Relaxed structures from a DFT study of these cases:
- the reaction O-H* + Hf(NMe2)4 → O-Hf(NMe2)3* + HNMe2 (Hf(NMe2)4 = tetrakis(dimethylamido)hafnium) at a full inhibitor layer of acetic acid (bound by AcOH + OH* → C2H3O2* + H2O; 3.9 per nm²), less one molecule per cell, on amorphous Ta2O5 with 4.7 OH per nm²
- tetrakis(dimethylamido)hafnium adsorbed on a full inhibitor layer of acetic acid (bound by AcOH + OH* → C2H3O2* + H2O; 3.9 per nm²), less one molecule per cell, on amorphous Ta2O5 with 4.7 OH per nm²
- the reaction [C2H3O2]H* + Hf(NMe2)4 → [C2H3O2]Hf(NMe2)3* + HNMe2 (Hf(NMe2)4 = tetrakis(dimethylamido)hafnium) at a full inhibitor layer of acetic acid (bound by AcOH + OH* → C2H3O2* + H2O; 3.9 per nm²) on amorphous Ta2O5 with 4.7 OH per nm²
- the reaction [C2H3O2]H* + Hf(NMe2)4 → [C2H3O2]Hf(NMe2)3* + HNMe2 (Hf(NMe2)4 = tetrakis(dimethylamido)hafnium) at a full inhibitor layer of acetic acid (bound by AcOH + OH* → C2H3O2* + H2O; 3.9 per nm²), less one molecule per cell, on amorphous Ta2O5 with 4.7 OH per nm²
- tetrakis(dimethylamido)hafnium adsorbed on a full inhibitor layer of acetic acid (bound by AcOH + OH* → C2H3O2* + H2O; 3.9 per nm²) on amorphous Ta2O5 with 4.7 OH per nm²

They can include metastable forms and reference structures, such as a clean host or a free molecule. Learned potentials proposed many of the starting structures, and made any amorphous part.

A slab (C8H20O70Ta24), relaxed in r2SCAN+rVV10 with the first 49 atoms held:
122
Lattice="11.1278 0 0 -0.443 11.4116 0 0 0 27.5" pbc="T T F"
H 3.724 9.519 6
H 2.882 7.387 6.176
O 2.842 9.295 6.318
O 2.924 6.495 6.567
H 0.595 9.244 6.573
H 1.854 0.684 7.546
O 0.745 9.534 7.479
H 6.773 5.905 7.679
O 9.882 7.999 7.74
O 7.698 6.181 7.752
O 4.599 10.291 7.785
O 2.536 0.328 8.125
O 4.84 5.154 8.054
Ta 2.679 9.712 8.248
Ta 3.183 6.081 8.387
O 7.596 0.341 8.471
O 9.711 10.951 8.577
H 5.228 4.593 8.747
O 1.61 5.16 8.701
O 10.525 2.332 8.774
O 10.202 5.142 8.752
Ta 9.133 6.652 8.841
O 3.209 7.957 8.753
Ta 5.841 0.005 9.033
O 1.934 2.64 8.963
Ta 10.502 9.309 9.037
O 4.866 1.625 9.154
Ta 9.224 1.087 9.33
Ta 0.371 3.85 9.551
O 7.918 2.576 9.663
O 1.227 9.525 9.707
Ta 3.028 1.444 9.814
O 8.508 8.423 9.819
O 3.427 10.754 9.916
O -0.254 7.551 10.129
O 3.652 5.793 10.381
O 8.093 5.995 10.474
O 5.946 4.169 10.618
O 5.814 10.594 10.649
Ta 7.89 4.029 10.814
O 9.86 3.814 10.904
O 9.649 0.663 11.041
O 5.704 8.032 10.97
O 10.435 9.963 11.014
O 1.763 1.004 11.234
O 3.557 2.826 11.165
O 1.224 3.877 11.188
Ta 7.494 7.897 11.373
O 2.809 8.551 11.393
Ta 4.325 4.614 11.561
Ta 0.785 8.418 11.576
Ta 4.365 9.517 11.558
Ta 0.241 0.001 12.213
O -0.055 2.026 12.546
O 1.298 6.803 12.515
O 7.699 9.406 12.464
O 3.8 11.153 12.5
O 7.98 3.493 12.564
Ta 1.928 2.735 12.723
O 10.224 8.057 12.743
O 1.009 9.989 12.706
O 5.363 5.539 12.886
Ta 10.009 3.569 12.986
O 2.905 4.624 12.967
O 9.914 5.413 12.991
O 7.668 6.829 13.011
O 4.861 8.949 13.348
O 3.576 2.297 13.641
O 9.733 11.096 13.693
O 1.632 0.897 13.767
O 0.741 3.929 13.815
Ta 3.509 0.397 14.055
Ta 1.748 5.837 14.107
Ta 9.626 6.969 14.116
Ta 8.22 10.161 14.163
Ta 6.509 5.898 14.342
O 6.766 11.361 14.278
O 2.986 7.183 14.576
O 9.278 3.063 14.697
O 0.122 6.584 14.962
O 8.659 8.472 14.952
O 2.896 10.053 14.965
O 6.312 4.135 15.08
Ta 4.129 8.646 15.071
O 8.305 5.655 15.175
O 4.916 0.778 15.289
O 5.616 7.107 15.389
O 2.287 4.919 15.77
Ta 7.939 3.589 15.901
Ta 6.5 0.111 16.12
H 4.169 3.227 16.053
O 5.404 9.74 16.092
O 8.069 10.723 16.146
O 7.34 1.941 16.444
C 2.819 4.649 16.945
H 8.324 10.153 16.877
C 3.61 3.374 16.975
H 2.911 2.537 17.066
H 5.587 7.118 17.082
O 3.521 8.147 17.084
O 9.374 4.042 17.392
O 7.335 4.706 17.698
H 4.273 3.357 17.837
O 5.154 0.598 17.86
O 2.649 5.358 17.919
O 5.307 7.202 18.037
C 8.538 4.703 18.101
C 4.124 7.743 18.089
O 6.657 11.137 18.205
C 6.012 0.183 18.684
H 9.828 6.071 19.04
C 8.984 5.435 19.309
C 3.522 7.857 19.439
H 2.844 7.007 19.54
H 2.943 8.775 19.503
H 8.17 6.02 19.726
H 9.351 4.716 20.043
C 5.793 0.248 20.157
H 4.283 7.804 20.213
H 4.736 0.373 20.38
H 6.338 1.111 20.545
H 5.753 10.771 20.639

A slab (C8H20O70Ta24), relaxed in r2SCAN+rVV10 with the first 49 atoms held:
122
Lattice="11.1278 0 0 -0.443 11.4116 0 0 0 27.5" pbc="T T F"
H 3.724 9.519 6
H 2.882 7.387 6.176
O 2.842 9.295 6.318
O 2.924 6.495 6.567
H 0.595 9.244 6.573
H 1.854 0.684 7.546
O 0.745 9.534 7.479
H 6.773 5.905 7.679
O 9.882 7.999 7.74
O 7.698 6.181 7.752
O 4.599 10.291 7.785
O 2.536 0.328 8.125
O 4.84 5.154 8.054
Ta 2.679 9.712 8.248
Ta 3.183 6.081 8.387
O 7.596 0.341 8.471
O 9.711 10.951 8.577
H 5.228 4.593 8.747
O 1.61 5.16 8.701
O 10.525 2.332 8.774
O 10.202 5.142 8.752
Ta 9.133 6.652 8.841
O 3.209 7.957 8.753
Ta 5.841 0.005 9.033
O 1.934 2.64 8.963
Ta 10.502 9.309 9.037
O 4.866 1.625 9.154
Ta 9.224 1.087 9.33
Ta 0.371 3.85 9.551
O 7.918 2.576 9.663
O 1.227 9.525 9.707
Ta 3.028 1.444 9.814
O 8.508 8.423 9.819
O 3.427 10.754 9.916
O -0.254 7.551 10.129
O 3.652 5.793 10.381
O 8.093 5.995 10.474
O 5.946 4.169 10.618
O 5.814 10.594 10.649
Ta 7.89 4.029 10.814
O 9.86 3.814 10.904
O 9.649 0.663 11.041
O 5.704 8.032 10.97
O 10.435 9.963 11.014
O 1.763 1.004 11.234
O 3.557 2.826 11.165
O 1.224 3.877 11.188
Ta 7.494 7.897 11.373
O 2.809 8.551 11.393
Ta 4.329 4.615 11.558
Ta 0.787 8.407 11.572
Ta 4.36 9.527 11.554
Ta -0.204 11.402 12.212
O 1.283 6.778 12.48
O 7.704 9.39 12.489
O 3.811 11.169 12.516
O -0.043 2.013 12.553
O 7.985 3.493 12.563
Ta 1.937 2.734 12.719
O 10.227 8.055 12.739
O 1.003 9.98 12.709
O 5.367 5.539 12.878
Ta 10.02 3.562 12.984
O 2.912 4.613 12.963
O 9.933 5.406 12.998
O 7.675 6.817 13.004
O 4.845 8.963 13.334
O 3.587 2.294 13.648
O 9.743 11.073 13.705
O 1.643 0.876 13.778
O 0.758 3.912 13.818
Ta 3.497 0.399 14.068
Ta 1.764 5.842 14.087
Ta 9.641 6.964 14.113
Ta 8.233 10.145 14.196
O 6.738 11.354 14.2
Ta 6.504 5.906 14.336
O 2.983 7.187 14.512
O 9.293 3.069 14.69
O 2.88 10.039 14.92
O 0.14 6.608 14.957
O 8.658 8.453 14.95
O 6.306 4.163 15.097
Ta 4.218 8.598 15.08
O 8.312 5.65 15.168
O 5.583 7.116 15.344
O 4.798 0.795 15.472
O 2.296 4.977 15.775
H 1.718 9.559 15.837
Ta 7.961 3.638 15.89
Ta 6.512 0.179 15.997
O 5.399 9.754 16.013
O 8.024 10.72 16.142
H 3.933 3.108 16.224
O 7.317 1.968 16.354
O 1.202 9.158 16.615
C 2.459 4.484 16.989
O 3.208 8.234 16.969
H 8.109 10.191 16.976
C 3.695 3.645 17.14
O 9.471 4.045 17.321
H 4.534 4.319 17.341
C 2.013 8.415 17.301
O 7.435 4.647 17.737
O 1.692 4.723 17.901
H 3.589 2.968 17.985
O 6.087 11.345 17.987
C 8.662 4.67 18.086
H 1.2 6.727 18.203
C 1.444 7.759 18.495
O 7.51 9.696 18.501
C 6.472 10.312 18.709
H 0.548 8.273 18.833
H 8.908 6.472 19.125
C 9.133 5.413 19.275
H 2.195 7.691 19.28
H 4.665 9.433 19.31
H 10.201 5.265 19.412
C 5.511 9.93 19.793
H 8.573 5.088 20.152
H 5.127 10.815 20.298
H 5.975 9.244 20.496

A slab (C8H20O70Ta24), relaxed in r2SCAN+rVV10 with the first 49 atoms held:
122
Lattice="11.1278 0 0 -0.443 11.4116 0 0 0 27.5" pbc="T T F"
H 3.724 9.519 6
H 2.882 7.387 6.176
O 2.842 9.295 6.318
O 2.924 6.495 6.567
H 0.595 9.244 6.573
H 1.854 0.684 7.546
O 0.745 9.534 7.479
H 6.773 5.905 7.679
O 9.882 7.999 7.74
O 7.698 6.181 7.752
O 4.599 10.291 7.785
O 2.536 0.328 8.125
O 4.84 5.154 8.054
Ta 2.679 9.712 8.248
Ta 3.183 6.081 8.387
O 7.596 0.341 8.471
O 9.711 10.951 8.577
H 5.228 4.593 8.747
O 1.61 5.16 8.701
O 10.525 2.332 8.774
O 10.202 5.142 8.752
Ta 9.133 6.652 8.841
O 3.209 7.957 8.753
Ta 5.841 0.005 9.033
O 1.934 2.64 8.963
Ta 10.502 9.309 9.037
O 4.866 1.625 9.154
Ta 9.224 1.087 9.33
Ta 0.371 3.85 9.551
O 7.918 2.576 9.663
O 1.227 9.525 9.707
Ta 3.028 1.444 9.814
O 8.508 8.423 9.819
O 3.427 10.754 9.916
O -0.254 7.551 10.129
O 3.652 5.793 10.381
O 8.093 5.995 10.474
O 5.946 4.169 10.618
O 5.814 10.594 10.649
Ta 7.89 4.029 10.814
O 9.86 3.814 10.904
O 9.649 0.663 11.041
O 5.704 8.032 10.97
O 10.435 9.963 11.014
O 1.763 1.004 11.234
O 3.557 2.826 11.165
O 1.224 3.877 11.188
Ta 7.494 7.897 11.373
O 2.809 8.551 11.393
Ta 4.332 4.617 11.559
Ta 0.786 8.413 11.572
Ta 4.36 9.525 11.557
Ta -0.215 11.409 12.216
O -0.043 2.021 12.537
O 1.282 6.778 12.476
O 7.712 9.396 12.477
O 3.793 11.16 12.507
O 7.983 3.509 12.567
Ta 1.936 2.73 12.713
O 10.234 8.066 12.749
O 1.005 9.989 12.706
O 5.375 5.538 12.88
Ta 10.029 3.575 12.979
O 2.919 4.604 12.965
O 9.94 5.421 12.994
O 7.683 6.824 13.007
O 4.848 8.977 13.348
O 3.572 2.266 13.643
O 9.721 11.088 13.701
O 1.61 0.874 13.78
O 0.765 3.917 13.815
Ta 3.455 0.367 14.056
Ta 1.761 5.837 14.079
Ta 9.644 6.97 14.117
Ta 8.212 10.147 14.185
O 6.709 11.302 14.226
Ta 6.507 5.909 14.345
O 3.006 7.171 14.484
O 9.324 3.074 14.671
O 2.857 10.014 14.921
O 0.148 6.616 14.955
O 8.66 8.464 14.959
O 6.287 4.199 15.145
Ta 4.202 8.582 15.084
O 8.32 5.645 15.176
O 5.601 7.14 15.344
O 4.753 0.766 15.453
O 2.294 4.996 15.78
Ta 7.972 3.616 15.87
H 1.697 9.548 15.879
Ta 6.434 0.139 16.034
H 3.845 3.045 16.121
O 5.339 9.74 16.108
O 7.314 1.937 16.185
O 7.987 10.71 16.17
O 1.191 9.15 16.662
O 3.179 8.169 16.943
H 8.303 10.191 16.915
C 2.409 4.421 16.962
C 3.598 3.508 17.074
O 9.52 3.811 17.3
C 2 8.369 17.311
H 4.46 4.116 17.365
H 3.422 2.762 17.846
O 7.497 4.346 17.844
O 1.647 4.648 17.88
O 6.342 0.273 17.997
C 8.712 4.182 18.214
H 1.191 6.672 18.205
C 1.45 7.698 18.505
C 6.903 1.042 18.935
H 0.567 8.213 18.872
O 8.1 1.16 19.06
H 5.515 2.609 19.216
H 2.219 7.615 19.27
C 9.159 4.354 19.609
H 10.203 4.663 19.625
C 5.892 1.757 19.787
H 5.044 1.112 20.012
H 9.088 3.365 20.073
H 8.513 5.046 20.143
H 6.357 2.121 20.699

A slab (C16H44HfN4O70Ta24), relaxed in r2SCAN+rVV10 with the first 49 atoms held:
159
Lattice="11.1278 0 0 -0.443 11.4116 0 0 0 30" pbc="T T F"
H 3.724 9.519 6
H 2.882 7.387 6.176
O 2.842 9.295 6.318
O 2.924 6.495 6.567
H 0.595 9.244 6.573
H 1.854 0.684 7.546
O 0.745 9.534 7.479
H 6.773 5.905 7.679
O 9.882 7.999 7.74
O 7.698 6.181 7.752
O 4.599 10.291 7.785
O 2.536 0.328 8.125
O 4.84 5.154 8.054
Ta 2.679 9.712 8.248
Ta 3.183 6.081 8.387
O 7.596 0.341 8.471
O 9.711 10.951 8.577
H 5.228 4.593 8.747
O 1.61 5.16 8.701
O 10.525 2.332 8.774
O 10.202 5.142 8.752
Ta 9.133 6.652 8.841
O 3.209 7.957 8.753
Ta 5.841 0.005 9.033
O 1.934 2.64 8.963
Ta 10.502 9.309 9.037
O 4.866 1.625 9.154
Ta 9.224 1.087 9.33
Ta 0.371 3.85 9.551
O 7.918 2.576 9.663
O 1.227 9.525 9.707
Ta 3.028 1.444 9.814
O 8.508 8.423 9.819
O 3.427 10.754 9.916
O -0.254 7.551 10.129
O 3.652 5.793 10.381
O 8.093 5.995 10.474
O 5.946 4.169 10.618
O 5.814 10.594 10.649
Ta 7.89 4.029 10.814
O 9.86 3.814 10.904
O 9.649 0.663 11.041
O 5.704 8.032 10.97
O 10.435 9.963 11.014
O 1.763 1.004 11.234
O 3.557 2.826 11.165
O 1.224 3.877 11.188
Ta 7.494 7.897 11.373
O 2.809 8.551 11.393
Ta 4.368 9.513 11.536
Ta 4.323 4.604 11.556
Ta 0.792 8.417 11.569
Ta -0.214 11.407 12.217
O -0.054 2.02 12.529
O 1.302 6.785 12.494
O 7.716 9.342 12.515
O 3.778 11.135 12.487
O 7.972 3.521 12.569
Ta 1.923 2.72 12.72
O 10.25 8.046 12.748
O 1.009 9.981 12.712
O 5.374 5.477 12.906
Ta 10.011 3.552 12.978
O 2.907 4.604 12.971
O 9.951 5.396 12.997
O 7.688 6.772 13.007
O 4.85 8.953 13.327
O 3.547 2.253 13.639
O 9.717 11.089 13.682
O 1.599 0.87 13.762
O 0.746 3.902 13.835
Ta 3.467 0.336 14.041
Ta 1.755 5.834 14.086
Ta 9.637 6.957 14.099
O 6.655 11.267 14.155
Ta 6.537 5.849 14.337
Ta 8.228 10.18 14.28
O 2.998 7.166 14.545
O 9.248 2.954 14.639
O 0.136 6.599 14.96
O 8.65 8.431 14.958
O 2.896 10 14.979
Ta 4.247 8.563 15.06
O 4.9 0.766 15.228
O 6.326 4.124 15.165
O 8.343 5.585 15.185
O 5.641 7.099 15.323
O 2.295 4.974 15.797
Ta 7.993 3.554 15.896
H 10.629 11.055 15.928
Ta 6.522 0.111 15.982
H 0.138 1.399 16.016
H 3.886 3.054 15.952
H 1.823 9.485 16.029
O 5.439 9.703 16.054
O 8.076 10.802 16.126
O 7.319 1.903 16.435
C 0.305 0.456 16.554
H 1.398 0.332 16.657
O 1.362 9.02 16.807
C 3.5 3.279 16.943
C 2.388 4.287 16.91
H 7.878 8.809 16.912
O 3.402 8.136 17.015
O 9.727 3.781 17.132
H 9.187 6.896 17.288
C 2.218 8.246 17.4
H 10.156 8.381 17.372
H 3.169 2.374 17.45
H 4.318 3.698 17.538
O 4.994 0.363 17.793
O 7.801 4.463 17.84
C 9.35 7.823 17.849
N 10.81 0.453 17.859
O 1.652 4.485 17.866
N 8.128 8.639 17.886
H 6.902 6.906 17.968
C 9.053 4.305 18.072
O 6.525 10.988 18.111
H 1.485 6.456 18.164
H 0.394 2.402 18.301
H 6.085 8.431 18.329
C 1.722 7.463 18.545
C 7.01 7.875 18.464
Hf 8.708 10.919 18.549
C 5.333 11.214 18.573
C 0.389 1.39 18.723
H 1.442 1.087 18.839
H 7.083 1.972 18.787
H 9.649 7.587 18.869
H 0.833 7.911 18.972
H 10.661 5.138 19.132
C 9.698 4.675 19.35
H 2.509 7.339 19.286
H 7.187 7.7 19.526
H 0.586 10.288 19.595
H -0.055 1.426 19.718
C 7.432 1.889 19.814
H 4.683 9.667 19.829
H 9.915 3.747 19.886
C 4.958 10.721 19.924
N 8.487 0.904 19.971
H 9.054 5.309 19.953
N 9.702 9.932 20.043
H 7.776 2.888 20.114
H 4.1 11.273 20.3
C -0.035 9.944 20.422
H 6.561 1.682 20.461
H 5.81 10.795 20.599
H 0.307 8.942 20.727
H 7.836 9.371 20.839
C 8.906 9.261 21.044
H 9.125 8.18 21.101
C 9.034 1.065 21.303
H 0.153 10.603 21.289
H 9.879 0.403 21.473
H 9.379 2.099 21.476
H 8.279 0.866 22.083
H 9.079 9.671 22.051

A slab (C14H37HfN3O70Ta24), relaxed in r2SCAN+rVV10 with the first 49 atoms held:
149
Lattice="11.1278 0 0 -0.443 11.4116 0 0 0 30" pbc="T T F"
H 3.724 9.519 6
H 2.882 7.387 6.176
O 2.842 9.295 6.318
O 2.924 6.495 6.567
H 0.595 9.244 6.573
H 1.854 0.684 7.546
O 0.745 9.534 7.479
H 6.773 5.905 7.679
O 9.882 7.999 7.74
O 7.698 6.181 7.752
O 4.599 10.291 7.785
O 2.536 0.328 8.125
O 4.84 5.154 8.054
Ta 2.679 9.712 8.248
Ta 3.183 6.081 8.387
O 7.596 0.341 8.471
O 9.711 10.951 8.577
H 5.228 4.593 8.747
O 1.61 5.16 8.701
O 10.525 2.332 8.774
O 10.202 5.142 8.752
Ta 9.133 6.652 8.841
O 3.209 7.957 8.753
Ta 5.841 0.005 9.033
O 1.934 2.64 8.963
Ta 10.502 9.309 9.037
O 4.866 1.625 9.154
Ta 9.224 1.087 9.33
Ta 0.371 3.85 9.551
O 7.918 2.576 9.663
O 1.227 9.525 9.707
Ta 3.028 1.444 9.814
O 8.508 8.423 9.819
O 3.427 10.754 9.916
O -0.254 7.551 10.129
O 3.652 5.793 10.381
O 8.093 5.995 10.474
O 5.946 4.169 10.618
O 5.814 10.594 10.649
Ta 7.89 4.029 10.814
O 9.86 3.814 10.904
O 9.649 0.663 11.041
O 5.704 8.032 10.97
O 10.435 9.963 11.014
O 1.763 1.004 11.234
O 3.557 2.826 11.165
O 1.224 3.877 11.188
Ta 7.494 7.897 11.373
O 2.809 8.551 11.393
Ta 4.363 9.515 11.546
Ta 4.327 4.608 11.558
Ta 0.791 8.41 11.574
Ta -0.213 11.406 12.205
O -0.051 2.019 12.53
O 1.314 6.795 12.509
O 7.702 9.367 12.5
O 3.763 11.119 12.541
O 7.976 3.521 12.57
Ta 1.93 2.721 12.718
O 10.248 8.047 12.735
O 1.016 9.987 12.703
O 5.378 5.491 12.899
Ta 10.017 3.561 12.979
O 2.917 4.591 12.98
O 9.956 5.404 12.999
O 7.692 6.792 13.004
O 4.84 8.929 13.318
O 3.55 2.22 13.64
O 9.728 11.064 13.681
O 1.581 0.855 13.77
O 0.754 3.9 13.825
Ta 3.41 0.321 14.079
Ta 1.759 5.826 14.101
Ta 9.646 6.968 14.109
O 6.671 11.353 14.089
Ta 8.224 10.171 14.238
Ta 6.538 5.865 14.336
O 3.017 7.136 14.576
O 9.277 3.001 14.657
O 8.671 8.462 14.941
O 0.145 6.616 14.955
O 2.896 9.982 15.015
Ta 4.248 8.558 15.066
O 6.333 4.153 15.179
O 8.351 5.613 15.175
O 5.655 7.11 15.325
O 4.769 0.798 15.413
O 2.227 4.937 15.808
Ta 6.477 0.183 15.859
Ta 8.011 3.605 15.909
O 5.484 9.758 15.927
H -0.328 11.173 15.932
H 0.37 1.51 15.993
O 8.075 10.862 16.071
O 7.341 1.936 16.384
H 2.007 9.65 16.422
C 0.471 0.577 16.564
H 1.551 0.416 16.739
H 3.278 2.86 16.887
C 2.321 4.769 17.109
O 3.609 8.144 17.078
O 9.72 3.896 17.158
H 4.352 4.181 17.285
O 1.765 9.367 17.351
C 3.365 3.76 17.499
H 8.663 7.395 17.503
H 7.345 8.551 17.609
N 10.886 0.639 17.827
O 7.762 4.497 17.848
C 2.68 8.562 17.795
O 1.638 5.385 17.908
O 6.378 11.214 17.933
C 9.021 4.425 18.081
Hf 8.667 11.083 18.088
H 0.508 2.58 18.223
C 8.196 8.14 18.164
O 4.193 11.075 18.295
H 10.808 7.892 18.496
N 9.141 9.175 18.54
H 3.291 3.514 18.555
C 0.422 1.593 18.699
C 5.323 10.827 18.661
H 1.442 1.255 18.936
H 7.801 7.604 19.042
H 10.57 5.428 19.075
H 7.304 2.013 19.232
H 1.918 7.232 19.204
C 2.557 8.12 19.202
C 10.325 8.63 19.154
C 9.648 4.903 19.329
H -0.084 9.426 19.348
H 10.999 1.707 19.632
H 3.534 7.827 19.574
H 5.829 8.997 19.563
H 2.112 8.898 19.815
N 8.709 0.592 19.893
H 9.938 4.024 19.911
H 8.965 5.519 19.906
C 5.654 10.028 19.883
H 10.097 8.124 20.107
C 7.761 1.648 20.154
H 6.575 10.386 20.342
H 4.817 10.047 20.577
H 8.236 2.506 20.655
H 6.944 1.32 20.823
H 9.652 10.792 20.906
C 9.37 0.172 21.108
H 9.912 1.002 21.59
H 8.213 11.198 21.857

A slab (C16H44HfN4O70Ta24), relaxed in r2SCAN+rVV10 with the first 49 atoms held:
159
Lattice="11.1278 0 0 -0.443 11.4116 0 0 0 30" pbc="T T F"
H 3.724 9.519 6
H 2.882 7.387 6.176
O 2.842 9.295 6.318
O 2.924 6.495 6.567
H 0.595 9.244 6.573
H 1.854 0.684 7.546
O 0.745 9.534 7.479
H 6.773 5.905 7.679
O 9.882 7.999 7.74
O 7.698 6.181 7.752
O 4.599 10.291 7.785
O 2.536 0.328 8.125
O 4.84 5.154 8.054
Ta 2.679 9.712 8.248
Ta 3.183 6.081 8.387
O 7.596 0.341 8.471
O 9.711 10.951 8.577
H 5.228 4.593 8.747
O 1.61 5.16 8.701
O 10.525 2.332 8.774
O 10.202 5.142 8.752
Ta 9.133 6.652 8.841
O 3.209 7.957 8.753
Ta 5.841 0.005 9.033
O 1.934 2.64 8.963
Ta 10.502 9.309 9.037
O 4.866 1.625 9.154
Ta 9.224 1.087 9.33
Ta 0.371 3.85 9.551
O 7.918 2.576 9.663
O 1.227 9.525 9.707
Ta 3.028 1.444 9.814
O 8.508 8.423 9.819
O 3.427 10.754 9.916
O -0.254 7.551 10.129
O 3.652 5.793 10.381
O 8.093 5.995 10.474
O 5.946 4.169 10.618
O 5.814 10.594 10.649
Ta 7.89 4.029 10.814
O 9.86 3.814 10.904
O 9.649 0.663 11.041
O 5.704 8.032 10.97
O 10.435 9.963 11.014
O 1.763 1.004 11.234
O 3.557 2.826 11.165
O 1.224 3.877 11.188
Ta 7.494 7.897 11.373
O 2.809 8.551 11.393
Ta 4.332 4.611 11.559
Ta 0.788 8.437 11.559
Ta 4.368 9.522 11.572
Ta 0.242 0.007 12.218
O 1.277 6.772 12.463
O 7.707 9.404 12.468
O 3.823 11.197 12.466
O -0.05 2.025 12.552
O 7.981 3.493 12.562
Ta 1.934 2.737 12.724
O 10.239 8.056 12.747
O 1 9.987 12.712
O 5.379 5.501 12.901
Ta 10.01 3.564 12.989
O 2.91 4.629 12.962
O 9.919 5.411 12.995
O 7.667 6.835 13.015
O 4.826 8.983 13.359
O 3.58 2.33 13.646
O 9.731 11.104 13.701
O 1.653 0.899 13.757
O 0.756 3.932 13.826
Ta 3.543 0.413 14.036
Ta 1.747 5.86 14.037
Ta 9.633 6.963 14.116
Ta 8.223 10.153 14.169
O 6.742 11.313 14.297
Ta 6.503 5.925 14.36
O 2.995 7.174 14.477
O 9.283 3.045 14.677
O 2.91 10.088 14.89
O 0.142 6.59 14.956
O 8.681 8.472 14.96
Ta 4.122 8.638 15.116
O 6.331 4.173 15.153
O 8.307 5.683 15.185
O 4.928 0.79 15.299
O 5.576 7.149 15.34
H 4.182 3.176 15.735
O 2.341 4.978 15.812
H 0.89 9.04 15.755
Ta 7.975 3.599 15.916
Ta 6.498 0.11 16.146
O 5.333 9.749 16.176
O 8.055 10.698 16.158
O 7.381 1.93 16.407
C 3.794 3.348 16.735
C 3.052 4.638 16.814
C 0.828 9.03 16.84
O 3.096 8.244 16.889
H 8.319 10.144 16.898
H 3.083 2.546 16.959
O 9.678 4.188 17.115
H -0.128 8.641 17.18
H 0.931 10.066 17.179
H 4.586 3.301 17.479
C 1.941 8.238 17.455
O 7.661 4.467 17.827
O 5.208 0.706 17.889
O 3.104 5.322 17.858
H 1.083 3.787 18
C 8.915 4.71 17.985
H 6.539 7.091 18.134
H 5.529 5.634 18.181
H 4.252 7.622 18.151
O 6.689 11.198 18.216
O 1.746 7.644 18.533
C 6.081 0.314 18.713
C 5.824 6.518 18.737
H 9.31 6.628 18.668
C 1.005 3.491 19.045
N 4.637 7.32 19.046
C 9.401 5.606 19.052
H 1.655 2.614 19.215
H -0.025 3.132 19.188
H 10.456 5.428 19.285
H 5.827 9.057 19.278
H 6.307 6.198 19.658
C 4.995 8.543 19.773
H 4.133 9.21 19.813
N 1.302 4.586 19.942
H 8.766 5.529 19.932
Hf 2.744 6.098 19.865
H 3.601 3.216 20.023
C 5.931 0.488 20.181
H 5.344 3.471 20.205
H 1.644 9.083 20.275
H 4.881 0.556 20.454
H 6.416 1.428 20.458
C 4.362 3.624 20.691
H 5.986 11.094 20.715
H 5.285 8.3 20.795
N 4.124 5.022 20.967
H 10.872 4.026 21.264
C 0.825 4.246 21.272
C 1.77 8.768 21.309
N 2.255 7.405 21.397
H 4.365 3.018 21.613
H 6.137 5.342 21.569
H 1.328 3.351 21.674
H 0.797 8.881 21.812
H 2.459 9.472 21.805
C 5.1 5.507 21.911
H 0.985 5.063 21.975
H 4.973 6.574 22.098
C 2.359 7.051 22.803
H 5.014 4.99 22.881
H 2.729 6.035 22.932
H 1.381 7.125 23.305
H 3.04 7.732 23.34
